Relaxed crystal structures

Cu3As (P63/mmc), relaxed in rev-vdW-DF2:
{"group": "P6_3/mmc", "cell": {"a": 4.19, "c": 7.359}, "sites": [["Cu", "4f", "1/3", "2/3", 0.5795], ["Cu", "2b", 0, 0, 0.25], ["As", "2c", "1/3", "2/3", 0.25]]}

Li2CuAs (P63/mmc), relaxed in rev-vdW-DF2:
{"group": "P6_3/mmc", "cell": {"a": 4.173, "c": 7.893}, "sites": [["Li", "4f", "1/3", "2/3", 0.5849], ["Cu", "2b", 0, 0, 0.25], ["As", "2c", "1/3", "2/3", 0.25]]}

Li2CuGe (P63/mmc), relaxed in rev-vdW-DF2:
{"group": "P6_3/mmc", "cell": {"a": 4.124, "c": 8.376}, "sites": [["Li", "4f", "1/3", "2/3", 0.5837], ["Cu", "2b", 0, 0, 0.25], ["Ge", "2c", "1/3", "2/3", 0.25]]}

PdCuIn2 (P63/mmc), relaxed in rev-vdW-DF2:
{"group": "P6_3/mmc", "cell": {"a": 4.472, "c": 8.579}, "sites": [["In", "4f", "1/3", "2/3", 0.5832], ["Cu", "2b", 0, 0, 0.25], ["Pd", "2c", "1/3", "2/3", 0.25]]}

Na2CuSb (P63/mmc), relaxed in rev-vdW-DF2:
{"group": "P6_3/mmc", "cell": {"a": 4.672, "c": 9.857}, "sites": [["Na", "4f", "1/3", "2/3", 0.5866], ["Cu", "2b", 0, 0, 0.25], ["Sb", "2c", "1/3", "2/3", 0.25]]}

Mg2CuSi (P63/mmc), relaxed in optB88-vdW:
{"group": "P6_3/mmc", "cell": {"a": 4.136, "c": 9.846}, "sites": [["Mg", "4f", "1/3", "2/3", 0.596], ["Cu", "2b", 0, 0, 0.25], ["Si", "2c", "1/3", "2/3", 0.25]]}

Ba2CuGa (P63/mmc), relaxed in rev-vdW-DF2:
{"group": "P6_3/mmc", "cell": {"a": 4.533, "c": 16.541}, "sites": [["Ba", "4f", "1/3", "2/3", 0.6242], ["Cu", "2b", 0, 0, 0.25], ["Ga", "2c", "1/3", "2/3", 0.25]]}

Li2CuP (P63/mmc), relaxed in rev-vdW-DF2:
{"group": "P6_3/mmc", "cell": {"a": 4.018, "c": 7.681}, "sites": [["Li", "4f", "1/3", "2/3", 0.5837], ["Cu", "2b", 0, 0, 0.25], ["P", "2c", "1/3", "2/3", 0.25]]}

LiCu2P (P63/mmc), relaxed in rev-vdW-DF2:
{"group": "P6_3/mmc", "cell": {"a": 4.126, "c": 6.988}, "sites": [["Cu", "4f", "1/3", "2/3", 0.5763], ["Li", "2b", 0, 0, 0.25], ["P", "2c", "1/3", "2/3", 0.25]]}
